Relaxed structures: amorphous SiO2/HfO2 with an oxide layer of 75% W and 25% Zr

Each slab has the added oxide between SiO2 below and HfO2 above. Learned potentials melted, quenched and relaxed it. DFT then relaxed only its middle, for up to 12 steps.

A slab (Hf24O118Si24W6Zr2), relaxed in r2SCAN:
174
Lattice="10.5 0 0 0 10.5 0 0 0 31" pbc="T T F"
O 2.996 5.014 5.371
O 5.246 6.572 5.711
O 5.366 3.873 5.772
Si 4.455 5.193 6.074
O 0.257 4.085 6.335
O 7.318 8.254 6.306
Si 1.819 4.564 6.438
O 7.016 1.911 6.51
O 10.146 8.079 6.66
Si 5.887 7.631 6.796
O 3.101 0.407 6.892
Si 5.922 2.995 7.032
O 2.465 3.141 6.959
O 4.772 8.794 7.049
O 1.563 6.036 7.102
Si 8.675 8.676 7.144
O 8.685 10.321 7.193
Si 8.118 1.306 7.544
Si 0.922 7.451 7.541
O 2.119 8.527 7.478
Si 3.167 1.871 7.64
Si 3.418 9.474 7.625
O 9.255 2.443 7.655
O 4.248 5.209 7.731
O 4.739 2.2 7.788
Si 10.026 3.853 7.788
O 6.521 4.073 8.123
O 9.201 5.213 8.189
O 6.17 6.789 8.169
Si 5.619 5.339 8.642
O 8.483 7.932 8.569
O 0.644 3.569 8.942
O 7.323 1.287 8.959
O 0.328 7.123 9.034
O 2.486 1.594 9.095
Si 9.276 6.598 9.088
O 3.622 9.763 9.227
Si 1.293 2.4 9.875
O 9.08 9.964 10.051
Si 7.737 0.358 10.213
O 5.617 5.353 10.265
O 1.159 9.431 10.281
O 0.234 1.323 10.411
Si 2.728 9.147 10.432
O 8.871 6.431 10.634
O 6.504 9.892 10.608
O 3.16 7.555 10.652
Si 10.434 10.3 10.896
O 1.679 3.181 11.248
O 8.128 1.347 11.4
O 6.889 3.559 11.69
Si 6.179 4.995 11.752
O 3.225 9.52 11.97
O 9.535 3.468 12.105
Si 8.473 6.95 12.119
Si 3.776 7.963 12.133
Si 6.484 9.229 12.086
O 5.386 8.061 12.209
Si 8.12 2.682 12.258
O 7.906 8.468 12.323
Si 0.627 3.632 12.393
O 7.25 5.964 12.483
O 10.236 10.063 12.476
O 0.947 5.191 12.649
O 4.908 5.01 12.768
O 9.717 7.013 13.139
O 6.303 10.421 13.142
O 3.302 6.975 13.3
O 0.945 2.767 13.733
O 7.827 2.16 13.753
W 0.84 6.387 14.117
Si 6.944 0.89 14.286
W 4.112 5.481 14.4
O 1.106 8.125 14.376
Zr 9.885 9.372 14.385
O 2.356 5.459 14.889
O 2.999 1.498 15.027
O 5.694 1.549 15.03
O 4.404 3.802 15.067
O 7.989 10.402 15.069
O 0.514 0.243 15.213
W 1.083 2.019 15.4
O 10.424 5.818 15.449
O 5.04 6.469 15.492
Si 4.333 2.213 15.593
O 9.042 8.121 15.832
O 9.972 2.494 16.04
O 1.911 3.253 16.434
Hf 7.484 9.167 16.823
O 5.764 10.049 17.037
O 4.39 2.187 17.213
O 8.654 5.072 17.186
O 0.897 7.995 17.27
O 2.279 0.092 17.427
Hf 9.686 6.735 17.42
O 3.251 5.553 17.574
O 3.62 8.411 17.639
O 6.859 7.426 17.725
Hf 4.761 6.737 17.813
Hf 9.03 3.317 17.853
O 7.129 2.564 18.048
Hf 4.25 0.232 18.058
O 8.598 9.68 18.221
Hf 2.097 4.119 18.291
O 0.45 2.666 18.421
O 5.742 4.86 18.392
O 0.614 5.55 18.355
W 1.899 9.014 18.357
W 5.693 3.167 19.06
O 0.45 9.738 19.251
O 9.319 7.263 19.375
O 3.76 3.7 19.527
O 4.966 1.368 19.602
O 4.996 7.332 19.743
O 3.263 9.946 19.667
O 9.155 3.903 19.75
O 2.009 7.695 19.829
Zr 7.122 7.325 19.887
O 9.133 1.033 20.111
W 9.246 9.773 20.155
Hf 0.258 2.35 20.437
O 1.414 4.159 20.379
Hf 0.537 6.123 20.403
O 6.538 3.385 20.57
O 7.56 9.131 20.589
O 1.867 1.437 21.023
O 7.206 5.902 21.089
Hf 3.658 0.733 21.34
Hf 3.546 7.564 21.34
Hf 3.236 4.291 21.538
Hf 8.297 4.298 21.547
O 2.071 6.123 21.679
O 10.001 9.385 21.698
O 9.773 5.7 21.833
O 4.492 5.821 21.87
O 4.29 9.372 21.947
O 4.282 2.555 21.962
O 9.687 2.759 21.998
O 3.224 0.704 23.591
O 8.475 0.704 23.58
O 3.225 4.182 23.589
O 8.476 4.181 23.581
O 3.238 7.692 23.586
O 8.489 7.692 23.576
O 0.505 0.694 23.786
O 5.753 0.694 23.785
O 0.505 4.187 23.787
O 5.754 4.188 23.785
O 0.516 7.691 23.777
O 5.764 7.692 23.773
Hf 4.637 2.441 24.076
Hf 9.889 2.44 24.07
Hf 4.649 5.94 24.067
Hf 9.901 5.939 24.063
Hf 4.649 9.442 24.069
Hf 9.901 9.441 24.061
Hf 1.979 0.692 25.177
Hf 7.232 0.693 25.169
Hf 1.98 4.187 25.176
Hf 7.232 4.187 25.169
Hf 1.987 7.689 25.17
Hf 7.238 7.69 25.161
O 8.525 2.442 25.549
O 3.283 5.94 25.54
O 8.533 5.939 25.532
O 3.283 9.443 25.541
O 8.534 9.444 25.53
O 0.831 2.44 25.599
O 3.275 2.443 25.558
O 6.084 2.442 25.598
O 0.842 5.943 25.594
O 6.093 5.945 25.59
O 0.841 9.437 25.593
O 6.095 9.438 25.591

A slab (Hf24O118Si24W6Zr2), relaxed in r2SCAN:
174
Lattice="10.5 0 0 0 10.5 0 0 0 30" pbc="T T F"
O 10.183 8.895 5.012
O 0.717 1.18 5.236
O 9.416 6.224 5.284
O 10.373 3.712 5.361
O 7.665 4.291 5.633
O 4.187 0.811 5.73
Si 0.645 10.102 5.707
O 5.076 3.48 5.775
Si 9.2 7.764 5.778
O 7.568 8.087 5.832
O 2.51 2.918 5.912
Si 9.216 4.729 5.937
O 2.205 9.547 5.863
Si 0.905 2.618 6.038
O 4.89 8.663 6.185
Si 3.995 2.358 6.304
O 5.842 6.102 6.343
Si 6.223 4.49 6.381
Si 3.746 9.859 6.404
Si 6.169 7.696 6.641
O 10.27 10.38 7.041
O 9.73 7.758 7.313
O 9.373 4.705 7.567
O 0.59 2.769 7.658
O 4.166 2.169 7.924
O 6.368 3.982 7.909
O 3.679 10.112 8.024
Si 9.988 9.17 8.054
O 6.127 0.39 8.206
O 6.428 7.874 8.264
Si 10.389 3.931 8.58
Si 4.596 0.791 8.687
O 0.977 9.071 8.675
O 8.571 9.499 8.732
O 0.926 4.976 9.155
Si 7.257 10.294 9.303
Si 6.043 4.513 9.448
O 9.564 3.178 9.769
Si 6.945 7.554 9.759
O 4.507 4.187 9.893
O 6.238 6.075 9.898
O 7.865 1.095 10.064
Si 1.448 8.544 10.129
O 2.036 7.03 10.174
O 4.621 0.976 10.276
O 8.434 7.231 10.326
O 6.641 9.113 10.314
O 7.014 3.595 10.355
Si 8.261 2.591 10.524
Si 1.282 5.65 10.568
O 2.655 9.451 10.703
O 0.099 8.59 11.037
O 2.232 4.599 11.32
Si 3.801 4.225 11.358
O 10.468 6.014 11.449
Si 9.574 7.396 11.477
Si 4.679 1.355 11.852
O 3.943 2.774 12.061
Si 3.374 9.235 12.134
O 8.518 2.547 12.151
O 4.488 5.373 12.234
O 4.461 8.037 12.159
O 6.173 1.386 12.468
O 3.911 0.17 12.653
Si 4.954 6.707 12.948
O 9.012 7.718 12.936
O 6.528 6.761 13.09
O 2.194 8.762 13.126
W 7.335 2.421 13.596
O 6.458 3.858 13.569
O 8.599 0.259 14.122
O 0.898 4.417 14.409
O 4.32 6.637 14.47
Zr 7.771 7.334 14.489
Si 1.698 8.692 14.617
O 0.816 7.348 14.709
O 6.324 9.015 14.809
O 8.581 2.919 14.88
O 0.751 9.996 14.901
O 9.127 5.804 14.994
O 6.309 1.45 15.125
W 0.374 5.681 15.4
W 9.51 10.237 15.493
O 2.909 8.474 15.668
O 9.049 8.542 15.79
O 3.224 1.581 15.955
W 6.145 10.348 15.969
O 6.611 6.648 16.117
W 3.78 6.853 16.233
O 2.239 6.01 16.389
O 9.422 1.137 16.615
O 0.854 2.64 16.733
Zr 9.35 3.179 16.71
O 4.759 10.133 17.036
O 7.556 10.152 17.024
O 0.085 4.912 17.074
O 4.764 5.096 17.075
Si 6.373 5.513 17.192
W 2.225 1.649 17.321
O 7.589 4.403 17.26
O 1.253 0.095 17.501
O 4.248 7.661 17.707
O 2.587 3.261 18.632
O 9.441 3.192 18.827
O 6.346 5.931 18.826
O 3.18 0.909 18.889
O 9.56 8.521 18.977
O 6.219 8.585 19.045
O 2.516 5.775 19.141
O 9.534 0.521 19.173
O 6.14 0.579 19.166
O 6.012 3.424 19.181
O 9.538 5.699 19.243
O 2.526 8.828 19.194
Hf 4.457 9.663 19.183
Hf 4.261 4.504 19.256
Hf 0.802 4.621 19.263
Hf 0.676 9.691 19.333
Hf 7.834 9.782 19.394
Hf 7.844 4.444 19.45
Hf 2.639 1.882 20.599
Hf 6.027 1.918 20.601
Hf 9.581 1.889 20.578
O 0.855 3.045 20.566
Hf 6.135 7.197 20.552
Hf 9.565 7.169 20.602
Hf 2.583 7.251 20.567
O 4.188 3.107 20.78
O 4.39 8.27 20.752
O 0.941 0.505 20.935
O 7.874 3.005 20.859
O 4.468 5.746 20.881
O 0.784 8.255 20.85
O 7.868 8.318 20.883
O 4.322 0.497 21.036
O 0.844 5.735 21.024
O 7.739 5.757 21.042
O 7.844 0.511 21.065
O 2.599 1.647 22.691
O 6.098 1.645 22.691
O 9.604 1.649 22.693
O 2.597 6.897 22.689
O 6.102 6.894 22.687
O 9.609 6.899 22.69
O 2.595 4.37 22.888
O 6.098 4.367 22.884
O 9.599 4.37 22.884
O 2.6 9.62 22.89
O 6.099 9.617 22.885
O 9.601 9.62 22.889
Hf 0.85 0.235 23.177
Hf 4.348 0.233 23.176
Hf 7.848 0.232 23.176
Hf 0.848 5.487 23.173
Hf 4.346 5.482 23.169
Hf 7.847 5.482 23.172
Hf 2.595 2.897 24.276
Hf 6.095 2.896 24.276
Hf 9.598 2.899 24.276
Hf 2.599 8.146 24.276
Hf 6.099 8.143 24.274
Hf 9.602 8.148 24.278
O 0.848 1.605 24.649
O 4.347 1.6 24.649
O 7.844 1.6 24.647
O 4.35 6.848 24.643
O 0.849 6.853 24.65
O 7.849 6.85 24.643
O 0.845 4.047 24.703
O 4.347 4.042 24.697
O 7.847 4.043 24.699
O 0.851 9.296 24.706
O 4.351 9.29 24.701
O 7.847 9.292 24.702

A slab (Hf24O118Si24W6Zr2), relaxed in r2SCAN:
174
Lattice="10.5 0 0 0 10.5 0 0 0 30" pbc="T T F"
O 1.71 0.561 5.031
O 2.025 3.406 5.159
O 2.77 6.049 5.421
O 9.518 6.581 5.411
O 8.828 3.955 5.47
O 4.935 7.755 5.534
O 2.35 8.626 5.539
O 10.242 9.147 5.505
Si 1.447 2 5.752
O 10.325 1.927 5.875
Si 1.227 9.735 5.874
O 7.623 1.511 5.98
Si 3.375 7.465 5.989
Si 2.111 4.739 6.135
O 7.717 8.217 6.085
Si 8.882 2.516 6.247
Si 9.323 7.994 6.193
Si 9.522 5.212 6.253
Si 6.15 8.318 6.505
O 0.576 4.932 6.633
O 5.924 9.937 6.598
Si 6.875 0.625 7.146
O 2.175 1.933 7.209
O 3.033 4.495 7.43
O 1.116 10.161 7.464
O 8.635 5.38 7.621
O 3.365 7.484 7.615
O 9.944 7.774 7.699
O 8.842 2.826 7.845
O 5.944 7.46 7.885
O 8.086 10.448 7.991
O 5.98 1.523 8.138
Si 1.67 0.915 8.362
Si 8.258 4.146 8.596
Si 4.543 7.228 8.704
O 6.67 3.954 8.82
Si 3.364 4.411 8.999
Si 5.789 2.687 9.243
O 0.759 1.903 9.345
O 4.251 3.093 9.316
O 4.21 5.75 9.307
Si 10.075 7.859 9.255
O 2.71 0.267 9.477
Si 8.242 10.286 9.608
O 1.075 7.945 9.831
O 9.418 9.229 9.797
O 2.035 4.185 9.899
O 9.384 6.565 9.947
O 8.693 3.801 10.128
O 4.908 8.019 10.094
O 6.872 9.687 10.193
O 8.663 1.125 10.408
Si 1.297 2.895 10.57
O 6.419 2.321 10.698
Si 8.022 2.513 10.936
Si 6.23 8.428 10.984
Si 2.535 0.368 11.126
O 7.403 7.34 11.328
O 2.275 1.934 11.442
Si 1.008 8.359 11.412
Si 8.928 6.818 11.495
O 1.257 9.946 11.572
O 0.279 3.496 11.666
O 2.273 7.563 12.004
O 10.087 7.858 12.071
O 3.766 10.402 12.051
O 9.031 5.48 12.375
O 5.774 8.874 12.444
O 8.389 2.887 12.466
Si 9.592 3.986 12.644
O 4.479 5.924 12.751
Si 4.584 9.613 13.219
O 1.712 5.426 13.326
W 3.114 6.679 13.412
O 3.689 8.434 13.951
O 10.011 3.962 14.235
O 5.188 0.058 14.368
O 7.314 7.95 15.016
O 9.267 1.448 15.129
Hf 1.2 4.881 15.173
O 3.007 6.184 15.281
O 7.416 4.05 15.685
W 8.924 3.026 15.949
O 0.499 9.691 15.923
O 2.193 3.488 16.004
Hf 5.362 0.243 16.324
O 3.25 0.419 16.282
O 5.545 2.373 16.435
O 0.572 6.365 16.458
O 5.971 6.169 16.637
O 5.231 8.569 16.642
W 7.092 7.815 16.701
Hf 9.318 0.053 16.76
O 10.302 3.907 16.756
O 2.581 8.327 16.795
O 7.267 10.141 16.852
W 5.865 4.066 16.983
Hf 4.026 6.864 16.975
O 8.993 8.404 16.962
W 1.947 9.957 16.988
O 4.21 4.644 17.142
O 8.215 6.225 17.261
O 8.379 2.155 17.363
O 0.724 1.072 17.491
W 9.897 6.758 17.758
Zr 1.614 3.141 17.896
O 5.239 0.409 18.406
O 6.381 3.886 18.649
O 6.85 8.154 18.736
O 9.217 0.121 18.751
O 3.545 6.898 18.839
O 0.082 8.056 18.797
O 2.193 9.962 18.875
O 2.769 1.915 19.044
O 2.311 4.507 19.113
O 9.989 5.558 19.129
Hf 7.241 10.335 19.306
O 0.054 2.808 19.518
Hf 0.575 0.744 19.653
Zr 4.013 0.172 19.913
O 7.133 1.518 20.312
Hf 3.021 6.013 20.515
O 5.453 9.534 20.57
O 8.101 9.251 20.742
Hf 2.824 3.042 20.812
Hf 6.335 3.237 20.78
O 4.439 4.282 20.774
Hf 10.05 4.265 20.784
Hf 6.551 7.79 20.76
Hf 9.983 8.096 20.824
O 0.287 9.804 20.871
O 8.101 4.014 21.022
O 4.55 1.676 21.149
O 4.811 6.807 21.241
O 8.309 6.781 21.236
O 1.224 6.917 21.16
O 1.56 1.455 21.274
O 1.459 4.383 21.442
O 3.004 2.817 22.893
O 6.504 2.824 22.899
O 9.998 2.821 22.887
O 3.012 8.065 22.889
O 6.519 8.072 22.893
O 10.003 8.067 22.884
O 3.011 0.29 23.081
O 6.509 0.294 23.088
O 10.005 0.293 23.078
O 3.009 5.538 23.089
O 6.508 5.545 23.096
O 10.008 5.539 23.085
Hf 1.256 1.405 23.366
Hf 4.759 1.409 23.379
Hf 8.257 1.412 23.373
Hf 1.258 6.652 23.371
Hf 4.759 6.656 23.378
Hf 8.261 6.66 23.375
Hf 3.005 4.067 24.481
Hf 6.506 4.074 24.485
Hf 10.004 4.068 24.477
Hf 3.01 9.319 24.471
Hf 6.514 9.322 24.477
Hf 10.009 9.321 24.467
O 1.249 2.771 24.842
O 1.258 8.024 24.837
O 4.764 8.025 24.848
O 8.268 8.028 24.85
O 4.752 2.774 24.855
O 8.257 2.779 24.851
O 1.256 5.215 24.905
O 4.753 5.218 24.909
O 8.258 5.222 24.906
O 1.26 10.465 24.892
O 4.759 10.465 24.901
O 8.262 10.472 24.899

A slab (Hf24O118Si24W6Zr2), relaxed in r2SCAN:
174
Lattice="10.5 0 0 0 10.5 0 0 0 31" pbc="T T F"
O 8.546 9.016 5.442
O 9.991 1.163 5.639
O 8.214 6.169 5.672
O 1.482 3.083 6.068
O 9.409 3.753 6.085
Si 7.879 7.685 6.206
Si 9.007 10.452 6.194
O 6.736 4.058 6.268
O 7.59 0.715 6.411
Si 10.462 2.546 6.428
O 2.165 5.665 6.351
O 6.249 7.796 6.361
Si 8.198 4.75 6.515
O 4.088 3.887 6.688
O 3.49 7.952 6.655
Si 2.477 4.132 6.836
O 5.176 10.099 6.877
Si 4.969 8.501 7.099
Si 2.273 7.023 7.249
Si 5.566 3.624 7.316
O 0.841 7.789 7.298
Si 6.334 0.602 7.429
O 9.816 9.944 7.519
O 5.664 2.043 7.629
O 8.616 7.689 7.643
O 10.492 2.224 8.011
Si 10.016 8.405 8.02
O 8.33 4.993 8.132
O 2.137 4.033 8.42
O 5.89 4.426 8.715
O 4.992 8.235 8.688
O 6.987 0.029 8.794
O 2.608 6.528 8.774
O 2.219 1.327 9.373
Si 0.623 1.71 9.425
Si 7.31 4.896 9.396
Si 2.326 5.171 9.564
O 10.251 8.345 9.613
O 4.527 0.07 9.855
O 6.8 6.406 9.908
O 10.378 0.404 10.042
Si 5.744 7.639 10.034
Si 6.123 10.4 10.169
Si 3.001 0.283 10.367
O 2.046 9.449 10.402
O 0.993 5.315 10.48
O 0.372 2.814 10.567
O 7.904 4.042 10.593
O 3.527 4.757 10.568
Si 0.417 9.468 10.576
O 6.511 8.918 10.692
O 6.55 1.009 11.243
O 4.574 7.374 11.153
Si 0.644 4.087 11.496
O 3.109 0.801 11.886
O 10.483 9.204 12.105
Si 8.281 4.03 12.181
Si 3.439 4.457 12.165
O 9.845 4.379 12.38
O 1.935 3.899 12.469
O 4.525 3.375 12.608
Si 7.246 1.126 12.72
Si 4.512 7.173 12.749
O 7.957 2.576 12.756
O 7.492 5.245 12.88
O 8.294 10.428 12.899
O 3.702 5.809 13.017
O 8.541 7.763 13.097
Si 9.301 9.207 13.219
Zr 4.155 1.596 13.336
O 5.975 7.248 13.411
Si 7.467 6.68 13.602
O 3.678 8.269 13.675
O 6.018 1.03 13.767
O 9.873 9.406 14.705
O 3.012 1.7 14.866
O 7.702 6.432 15.198
W 3.22 7.996 15.48
O 7.796 2.793 15.639
O 1.508 8.011 15.597
O 0.93 0.75 15.925
O 3.886 6.501 16.153
O 2.445 3.88 16.314
O 5.178 3.716 16.409
O 10.126 5.255 16.359
O 3.755 9.353 16.483
W 10.409 9.807 16.525
W 2.145 2.131 16.551
W 8.864 6.358 16.64
O 5.899 0.762 16.747
W 6.47 2.498 16.686
O 9.534 7.977 16.892
O 9.086 0.132 17.187
O 3.538 1.639 17.498
Zr 3.735 4.896 17.644
O 1.066 2.342 18.011
O 0.98 9.449 17.958
O 7.949 5.882 18.087
Hf 4.628 10.384 18.1
O 2.229 5.851 18.269
O 6.965 2.792 18.368
O 5.555 5.606 18.632
O 5.738 8.89 18.646
O 3.127 0.084 19.608
O 3.279 3.757 19.584
O 5.588 0.772 19.749
W 6.887 5.802 19.845
O 0.211 7.567 19.819
O 7.848 7.551 19.948
O 0.52 0.684 20.043
Hf 1.41 2.508 20.023
O 0.505 4.284 19.965
O 8.149 4.323 19.977
O 2.809 7.766 19.984
Hf 1.391 9.333 20.014
O 8.083 0.618 20.071
Hf 1.513 6.08 20.111
Hf 6.854 9.461 20.197
Hf 6.828 2.406 20.378
O 5.913 4.306 20.733
O 5.652 6.767 20.92
Hf 4.097 0.555 21.373
Hf 4.088 3.928 21.432
Hf 9.348 7.597 21.446
Hf 9.533 0.648 21.478
Hf 9.51 4.262 21.492
Hf 4.065 7.741 21.496
O 5.307 9.399 21.513
O 0.04 2.474 21.617
O 0.025 9.323 21.598
O 5.261 2.222 21.72
O 2.734 2.299 21.73
O 2.981 5.784 21.744
O 0.108 5.971 21.785
O 8.074 2.422 21.941
O 8.014 5.887 21.886
O 8.03 9.301 21.931
O 2.741 9.454 21.923
O 3.918 0.61 23.559
O 9.17 0.613 23.568
O 3.917 4.114 23.561
O 9.167 4.115 23.568
O 3.919 7.613 23.56
O 9.169 7.612 23.567
O 1.39 0.618 23.759
O 6.642 0.62 23.759
O 1.389 4.117 23.756
O 6.641 4.119 23.759
O 1.391 7.616 23.758
O 6.643 7.619 23.761
Hf 2.504 2.368 24.044
Hf 2.505 5.867 24.044
Hf 2.506 9.367 24.045
Hf 7.756 2.368 24.051
Hf 7.757 5.868 24.053
Hf 7.758 9.368 24.052
Hf 5.169 0.616 25.145
Hf 5.17 4.117 25.145
Hf 5.17 7.617 25.146
Hf 10.422 0.617 25.151
Hf 10.422 4.117 25.15
Hf 10.422 7.616 25.15
O 3.875 2.365 25.515
O 9.126 2.368 25.524
O 3.877 5.868 25.516
O 9.127 5.869 25.526
O 3.876 9.365 25.517
O 9.128 9.364 25.525
O 1.068 2.368 25.572
O 6.316 2.367 25.573
O 1.069 5.866 25.571
O 6.316 5.867 25.573
O 1.068 9.368 25.571
O 6.316 9.369 25.572

A slab (Hf24O118Si24W6Zr2), relaxed in r2SCAN:
174
Lattice="10.5 0 0 0 10.5 0 0 0 31" pbc="T T F"
O 1.194 2.421 5.481
O 9.444 0.815 5.841
O 3.773 2.955 5.906
O 1.853 4.984 5.864
O 1.628 7.661 5.959
O 5.391 8.342 6.115
O 7.312 9.922 6.14
Si 2.246 3.444 6.199
O 3.962 6.274 6.185
O 5.031 0.62 6.255
Si 0.433 1.247 6.303
O 1.341 10.381 6.26
O 9.752 8.802 6.43
Si 2.404 6.354 6.554
O 6.418 5.698 6.686
Si 0.856 8.887 6.697
Si 5.823 9.786 6.729
Si 8.786 10.09 6.693
Si 4.861 2.137 6.813
O 6.269 3.005 6.825
Si 5.295 6.881 6.829
Si 6.443 4.4 7.678
O 0.125 1.775 7.806
O 2.088 3.343 7.798
O 2.34 6.485 8.183
O 1.108 8.76 8.295
O 8.699 10.322 8.308
O 4.353 1.982 8.365
O 5.27 7.155 8.431
O 5.719 9.681 8.357
O 5.158 4.375 8.674
O 7.704 4.504 8.709
Si 0.986 2.712 8.787
Si 1.553 7.498 9.197
Si 5.941 8.342 9.286
O 0.121 3.906 9.434
Si 4.549 3.118 9.484
O 7.512 8.354 9.665
Si 8.248 9.833 9.771
O 0.418 6.591 9.884
O 1.448 1.706 9.968
O 3.22 3.727 10.145
O 2.503 8.124 10.314
O 7.181 0.393 10.361
Si 7.821 4.42 10.371
Si 0.18 5.119 10.518
O 5.039 8.617 10.604
O 5.424 2.424 10.66
O 7.953 2.861 10.816
O 9.491 9.729 10.792
O 3.258 0.135 10.98
O 9.124 5.167 10.995
Si 6.82 1.749 11.143
O 6.475 5.04 11.085
Si 3.559 9.047 11.096
Si 2.04 1.145 11.355
O 1.377 4.782 11.608
Si 2.784 3.936 11.687
O 0.929 0.296 12.184
O 2.509 2.428 12.265
O 4.076 4.628 12.407
Si 5.649 5.105 12.491
O 0.01 8.008 12.629
W 10.019 9.62 12.629
O 6.754 1.405 12.719
O 3.36 8.636 12.652
O 5.552 6.73 12.831
O 8.215 9.744 13.118
O 5.569 9.642 13.387
Si 6.867 0.05 13.626
O 6.503 4.473 13.678
W 4.642 7.937 13.833
O 10.426 9.983 14.478
O 3.455 7.023 14.666
O 7.096 0.451 15.169
O 5.646 8.191 15.425
Zr 7.116 4.344 15.592
O 1.584 1.102 15.743
O 8.723 3.027 15.806
O 5.995 2.737 15.942
O 3.562 3.872 15.986
O 8.316 6.141 16.02
O 5.678 5.672 16.282
W 0.285 10.326 16.268
Si 6.289 1.195 16.378
O 4.78 0.59 16.526
Zr 3.262 1.861 16.534
O 9.293 8.991 16.699
Si 5.595 7.264 16.754
O 1.419 9.31 17.03
O 0.198 6.755 17.194
W 9.075 7.237 17.244
W 3.795 5.136 17.283
O 10.003 1.072 17.43
O 4.08 7.031 17.384
W 9.02 2.754 17.59
O 7.205 1.193 17.724
O 6.717 7.812 17.748
O 7.575 4.091 17.817
O 10.298 3.835 17.9
O 2.172 4.849 17.948
O 2.726 1.707 18.354
O 4.786 4.364 18.477
O 8.668 6.831 19.033
O 8.589 2.425 19.478
O 8.306 9.682 19.639
Hf 6.876 4.347 19.705
O 3.032 9.574 19.73
O 5.777 9.73 19.726
O 3.081 6.315 19.85
Hf 7.016 8.061 19.848
O 0.531 9.638 19.792
Hf 1.795 0.776 19.91
Hf 7.116 0.833 19.886
O 5.924 2.576 19.855
Hf 1.676 4.594 19.931
O 6.05 6.181 19.874
O 0.574 6.279 19.873
O 0.855 2.679 19.958
Hf 1.881 7.958 20.228
O 8.493 4.541 20.927
O 3.254 4.156 21.087
O 3.271 1.085 21.232
Hf 9.772 2.65 21.231
Hf 9.62 6.238 21.234
Hf 4.418 9.699 21.236
Hf 9.608 9.686 21.236
Hf 4.564 2.652 21.344
Hf 4.501 6.21 21.255
O 8.494 0.972 21.444
O 8.441 7.873 21.4
O 5.748 7.968 21.631
O 0.51 0.897 21.698
O 5.788 0.867 21.728
O 5.742 4.427 21.714
O 0.445 4.477 21.722
O 3.255 7.968 21.686
O 0.495 7.967 21.761
O 4.603 2.685 23.379
O 9.854 2.686 23.377
O 4.602 6.188 23.378
O 9.852 6.188 23.376
O 4.602 9.686 23.376
O 9.852 9.689 23.376
O 1.881 2.679 23.574
O 7.131 2.681 23.574
O 1.881 6.178 23.573
O 7.131 6.179 23.575
O 1.881 9.679 23.573
O 7.131 9.679 23.573
Hf 0.767 0.929 23.862
Hf 6.018 0.929 23.861
Hf 0.768 4.429 23.861
Hf 6.018 4.431 23.863
Hf 0.768 7.93 23.86
Hf 6.018 7.929 23.862
Hf 3.354 2.679 24.963
Hf 8.605 2.68 24.963
Hf 3.353 6.179 24.962
Hf 8.604 6.179 24.961
Hf 3.354 9.678 24.961
Hf 8.604 9.679 24.962
O 4.649 0.931 25.334
O 9.899 0.934 25.335
O 4.649 4.434 25.334
O 9.899 4.435 25.332
O 4.649 7.934 25.335
O 9.9 7.934 25.332
O 2.209 0.928 25.387
O 7.459 0.929 25.386
O 2.208 4.428 25.388
O 7.459 4.429 25.39
O 2.208 7.928 25.386
O 7.459 7.929 25.387
